Relaxed structures: R-3m RbHoS2(0001) on F-43m InP(111)B

4 cells of RbHoS2(0001) on 4 of InP(111)B, with [2-1-10] along [10-1]; the film is strained by +3.5% and +3.5% in the plane and −2.5% along its normal. The learned potential PET-MAD placed the film on the substrate, for up to three pairs of terminations. DFT then relaxed up to 6 Å on each side of the interface, with the rest of the substrate held and the rest of the film rigid, and the same atoms of each slab alone.

The interface (12 Ho, 28 In, 28 P, 12 Rb and 24 S atoms), relaxed in r2SCAN+rVV10:
104
Lattice="8.3241 0 0 -4.162 7.2089 0 0 0 60.48" pbc="T T F"
In 4.173 2.575 7.916
In -2.222 5.916 7.915
In 2.248 5.921 7.914
P 0.015 0.289 8.032
P -1.818 3.456 8.031
P 1.844 3.461 8.027
P 0.013 7.205 8.099
In 0.009 0.018 10.619
In -2.058 3.595 10.619
In 2.071 3.595 10.617
In 0.01 7.208 10.709
P 2.083 1.206 11.507
P 6.259 1.204 11.508
P 0.007 4.796 11.508
P 4.169 4.805 11.488
In 2.081 1.202 14.048
In 6.243 1.202 14.048
In 0 4.806 14.048
In 4.162 4.806 14.048
P 0 2.403 14.897
P 4.162 2.403 14.897
P -2.081 6.007 14.897
P 2.081 6.007 14.897
In 0 2.403 17.446
In 4.162 2.403 17.446
In -2.081 6.007 17.446
In 2.081 6.007 17.446
P 0 0 18.296
P 4.162 0 18.296
P -2.081 3.604 18.296
P 2.081 3.604 18.296
In 0 0 20.844
In 4.162 0 20.844
In -2.081 3.604 20.844
In 2.081 3.604 20.844
P 2.081 1.202 21.694
P 6.243 1.202 21.694
P 0 4.806 21.694
P 4.162 4.806 21.694
In 2.081 1.202 24.243
In 6.243 1.202 24.243
In 0 4.806 24.243
In 4.162 4.806 24.243
P 0.003 2.401 25.038
P 4.156 2.4 25.007
P -2.083 6.011 25.051
P 2.087 6.01 25.259
In 4.197 2.454 27.514
In -0.079 2.433 27.567
In -2.132 5.933 27.582
In 2.174 6.048 27.919
P 6.19 3.587 28.538
P 4.004 0.085 28.561
P 2.073 3.484 28.567
P 0.199 0.127 28.697
In 2.338 1.442 30.315
Rb 6.142 1.135 30.801
Rb -0.222 4.772 30.787
S 3.53 2.112 32.555
S -0.301 2.317 32.915
S -2.426 5.899 32.878
S 1.744 5.913 32.959
Ho 1.737 3.499 34.235
Ho -0.382 7.079 34.245
Ho 3.845 7.082 34.236
Ho 5.998 3.577 34.269
S 5.853 1.149 35.608
S 3.843 4.64 35.629
S 1.748 1.105 35.691
S -0.35 4.689 35.691
Rb -0.349 2.295 37.957
Rb 3.813 2.295 37.957
Rb -2.43 5.9 37.957
Rb 1.732 5.9 37.957
S 1.733 3.495 40.258
S 5.895 3.495 40.258
S -0.348 7.1 40.258
S 3.814 7.1 40.258
Ho 1.732 1.094 41.666
Ho 5.894 1.094 41.666
Ho -0.349 4.698 41.666
Ho 3.813 4.698 41.666
S -0.348 2.295 43.074
S 3.813 2.295 43.074
S -2.429 5.9 43.074
S 1.732 5.9 43.074
Rb 1.732 3.497 45.373
Rb 5.894 3.497 45.373
Rb -0.349 7.101 45.373
Rb 3.813 7.101 45.373
S 1.749 1.082 47.659
S 5.877 1.101 47.658
S -0.366 4.706 47.658
S 3.829 4.686 47.659
Ho -0.327 2.279 49.067
Ho 3.793 2.304 49.126
Ho -2.45 5.908 49.126
Ho 1.754 5.884 49.067
S 1.719 3.505 50.498
S 5.91 3.486 50.537
S -0.333 7.09 50.537
S 3.8 7.109 50.498
Rb 5.924 1.075 52.544
Rb -0.319 4.68 52.544

The strained slab of R-3m RbHoS2(0001) alone (12 Ho, 12 Rb and 24 S atoms), relaxed in r2SCAN+rVV10:
48
Lattice="8.3241 0 0 -4.162 7.2089 0 0 0 35.84" pbc="T T F"
Rb 5.856 1.115 7.102
Rb -0.385 4.717 7.103
S -0.375 2.309 9.06
S 3.812 2.295 9.097
S -2.43 5.899 9.097
S 1.707 5.914 9.06
Ho 1.748 3.487 10.462
Ho 5.859 3.516 10.516
Ho -0.384 7.12 10.516
Ho 3.828 7.092 10.461
S 1.704 1.109 11.899
S 5.901 1.089 11.903
S -0.343 4.694 11.903
S 3.785 4.713 11.899
Rb -0.361 2.301 14.212
Rb 3.801 2.301 14.212
Rb -2.442 5.906 14.212
Rb 1.72 5.906 14.212
S 1.721 3.501 16.513
S 5.883 3.501 16.513
S -0.36 7.106 16.513
S 3.802 7.106 16.513
Ho 1.72 1.1 17.921
Ho 5.882 1.1 17.921
Ho -0.361 4.704 17.921
Ho 3.801 4.704 17.921
S -0.36 2.301 19.329
S 3.802 2.301 19.329
S -2.441 5.906 19.329
S 1.721 5.906 19.329
Rb 1.72 3.503 21.629
Rb 5.882 3.503 21.629
Rb -0.361 7.107 21.629
Rb 3.801 7.107 21.629
S 1.737 1.088 23.915
S 5.865 1.107 23.913
S -0.378 4.712 23.913
S 3.818 4.692 23.915
Ho -0.338 2.285 25.322
Ho 1.743 5.89 25.322
Ho 3.781 2.31 25.382
Ho -2.462 5.914 25.382
S 1.708 3.511 26.754
S 5.899 3.492 26.792
S -0.344 7.096 26.792
S 3.789 7.115 26.754
Rb 5.912 1.081 28.799
Rb -0.331 4.686 28.799

The interface (12 Ho, 28 In, 28 P, 12 Rb and 24 S atoms), relaxed in r2SCAN+rVV10:
104
Lattice="8.3241 0 0 -4.162 7.2089 0 0 0 61.44" pbc="T T F"
P -2.079 6.01 6.831
In -2.077 3.839 8.4
In -3.952 7.098 8.406
In -0.203 7.091 8.407
P 6.247 1.202 8.989
In 2.088 3.614 9.29
P 2.087 1.191 9.58
P -0.014 4.817 9.58
P 4.189 4.822 9.581
In 6.242 1.203 11.769
In 2.081 1.203 12.106
In 0.002 4.806 12.105
In 4.161 4.806 12.106
P 0 2.403 12.866
P 4.162 2.403 12.866
P -2.081 6.007 12.866
P 2.081 6.007 12.866
In 0 2.403 15.414
In 4.162 2.403 15.414
In -2.081 6.007 15.414
In 2.081 6.007 15.414
P 0 0 16.264
P 4.162 0 16.264
P -2.081 3.604 16.264
P 2.081 3.604 16.264
In 0 0 18.813
In 4.162 0 18.813
In -2.081 3.604 18.813
In 2.081 3.604 18.813
P 2.081 1.202 19.662
P 6.243 1.202 19.662
P 0 4.806 19.662
P 4.162 4.806 19.662
In 2.081 1.202 22.211
In 6.243 1.202 22.211
In 0 4.806 22.211
In 4.162 4.806 22.211
P 0 2.403 23.061
P 4.162 2.403 23.061
P -2.081 6.007 23.061
P 2.081 6.007 23.061
In -0.004 2.376 25.614
In 4.154 2.403 25.614
In -2.107 6.018 25.615
In 2.098 6.016 25.614
P -2.065 3.612 26.458
P 2.056 3.614 26.479
P -0.002 7.184 26.458
P 4.158 7.206 26.473
In 8.309 0 29.035
In 4.178 0.388 28.968
In 2.429 3.395 28.994
In 5.908 3.385 28.968
P 2.042 1.159 30.072
P 6.29 1.167 30.108
P 4.171 4.848 30.073
Rb 4.147 2.396 32.764
Rb -2.113 6.011 32.782
S 2.111 3.57 35.003
S 6.236 3.595 34.96
S -4.128 7.172 35.001
S -0.01 7.194 34.96
Ho 6.273 1.167 36.295
Ho 0.029 4.772 36.302
Ho 2.083 1.184 36.356
Ho 4.163 4.787 36.356
S 0 2.384 37.76
S 4.193 2.368 37.771
S -2.052 5.973 37.774
S 2.083 5.991 37.76
Rb -2.064 3.578 40.051
Rb 2.098 3.578 40.051
Rb -4.145 7.182 40.051
Rb 0.017 7.182 40.051
S 2.099 1.173 42.352
S 6.261 1.173 42.352
S 0.018 4.778 42.352
S 4.18 4.778 42.352
Ho 0.016 2.376 43.759
Ho 4.178 2.376 43.759
Ho -2.065 5.981 43.759
Ho 2.098 5.981 43.759
S -2.064 3.578 45.167
S 2.098 3.578 45.167
S -4.145 7.182 45.167
S 0.017 7.182 45.167
Rb 2.098 1.175 47.467
Rb 6.26 1.175 47.467
Rb 0.017 4.779 47.467
Rb 4.179 4.779 47.467
S 0.033 2.364 49.753
S 4.162 2.384 49.752
S -2.082 5.988 49.752
S 2.114 5.969 49.753
Ho -2.042 3.562 51.16
Ho 2.078 3.586 51.22
Ho 0.039 7.166 51.16
Ho 4.159 7.191 51.22
S 2.114 1.164 52.63
S 6.247 1.183 52.592
S 0.004 4.787 52.592
S 4.195 4.768 52.63
Rb 4.208 2.358 54.637
Rb -2.035 5.962 54.637
